Relaxed structures: Fd-3m ZrMo2(100) on Fm-3m La(100)

1 cell of ZrMo2(100) on 2 of La(100), with [01-1] along [001]; the film is strained by −2.1% and −2.1% in the plane and +1.8% along its normal. The learned potential PET-MAD placed the film on the substrate, for up to three pairs of terminations. DFT then relaxed up to 6 Å on each side of the interface, with the rest of the substrate held and the rest of the film rigid, and the same atoms of each slab alone.

The interface (10 La, 14 Mo and 7 Zr atoms), relaxed in r2SCAN+rVV10:
31
Lattice="3.7156 3.7156 0 -3.7156 3.7156 0 0 0 38.4" pbc="T T F"
La 0.005 3.695 6.938
La 0.005 7.411 6.938
La -1.851 5.562 9.287
La 1.865 5.562 9.287
La 0 0 12.004
La 0 3.716 12.004
La 1.908 1.928 14.501
La 1.832 5.556 14.694
La -0.004 3.659 17.016
La -3.511 3.882 17.892
Mo 1.246 4.922 19.439
Mo -0.553 3.122 19.46
Zr -1.575 5.816 20.378
Mo -0.635 1.156 21.321
Mo -2.516 3.035 21.319
Zr 0.285 3.958 22.327
Mo -2.51 4.877 23.26
Mo -0.661 6.727 23.28
Zr -1.578 2.094 24.25
Mo 1.206 3.021 25.213
Mo -0.651 4.879 25.213
Zr -3.439 3.95 26.179
Mo -0.647 3.025 27.14
Mo 1.204 4.875 27.139
Zr -1.577 5.809 28.103
Mo -0.646 1.164 29.042
Mo -2.506 3.021 29.04
Zr 0.282 3.951 29.99
Mo -2.454 4.939 30.937
Mo -0.698 6.687 30.933
Zr -1.583 2.101 31.704

The strained slab of Fd-3m ZrMo2(100) alone (14 Mo and 7 Zr atoms), relaxed in r2SCAN+rVV10:
21
Lattice="3.7156 3.7156 0 -3.7156 3.7156 0 0 0 25.6" pbc="T T F"
Mo -0.44 3.186 6.723
Mo 1.112 4.737 6.667
Zr -1.518 5.824 7.547
Mo -0.577 1.154 8.468
Mo -2.471 3.048 8.467
Zr 0.335 3.96 9.497
Mo -2.447 4.894 10.428
Mo -0.596 6.744 10.426
Zr -1.522 2.103 11.407
Mo 1.264 3.031 12.374
Mo -0.592 4.89 12.375
Zr -3.38 3.961 13.34
Mo -0.588 3.036 14.301
Mo 1.263 4.885 14.3
Zr -1.518 5.82 15.265
Mo -0.588 1.174 16.204
Mo -2.447 3.032 16.201
Zr 0.34 3.962 17.151
Mo -2.395 4.95 18.098
Mo -0.639 6.697 18.094
Zr -1.525 2.111 18.866

The interface (10 La, 14 Mo and 7 Zr atoms), relaxed in r2SCAN+rVV10:
31
Lattice="3.7156 3.7156 0 -3.7156 3.7156 0 0 0 38.4" pbc="T T F"
La 0.005 3.695 7.143
La 0.005 7.411 7.143
La -1.851 5.562 9.491
La 1.865 5.562 9.491
La 0 0 12.209
La 0 3.716 12.209
La 1.85 1.852 14.744
La 1.823 5.544 14.969
La 3.649 3.662 17.052
La -0.113 3.614 17.704
Zr 1.699 5.427 19.301
Mo 2.547 2.56 19.908
Mo 0.827 0.84 19.959
Zr -0.165 3.565 21.076
Mo 2.625 4.473 21.948
Mo 0.744 6.355 21.948
Zr 1.685 1.7 22.882
Mo -1.104 2.626 23.887
Mo 0.76 4.491 23.885
Zr 3.541 3.556 24.839
Mo 0.754 2.627 25.805
Mo -1.105 4.484 25.805
Zr 1.685 5.415 26.764
Mo 0.757 0.77 27.735
Mo 2.616 2.628 27.736
Zr -0.169 3.56 28.668
Mo 2.616 4.486 29.661
Mo 0.763 6.338 29.661
Zr 1.688 1.703 30.576
Mo -0.989 2.745 31.423
Mo 0.629 4.362 31.447

The strained slab of Fd-3m ZrMo2(100) alone (14 Mo and 7 Zr atoms), relaxed in r2SCAN+rVV10:
21
Lattice="3.7156 3.7156 0 -3.7156 3.7156 0 0 0 25.6" pbc="T T F"
Zr 1.644 5.39 6.689
Mo 0.766 0.794 7.453
Mo 2.526 2.553 7.454
Zr -0.211 3.531 8.449
Mo 2.578 4.458 9.36
Mo 0.716 6.319 9.361
Zr 1.647 1.673 10.315
Mo -1.144 2.597 11.298
Mo 0.723 4.463 11.299
Zr 3.506 3.531 12.259
Mo 0.719 2.601 13.225
Mo -1.14 4.459 13.225
Zr 1.65 5.389 14.184
Mo 0.722 0.745 15.154
Mo 2.581 2.603 15.156
Zr -0.204 3.534 16.087
Mo 2.581 4.46 17.081
Mo 0.728 6.313 17.081
Zr 1.653 1.678 17.995
Mo -1.024 2.719 18.843
Mo 0.594 4.336 18.866
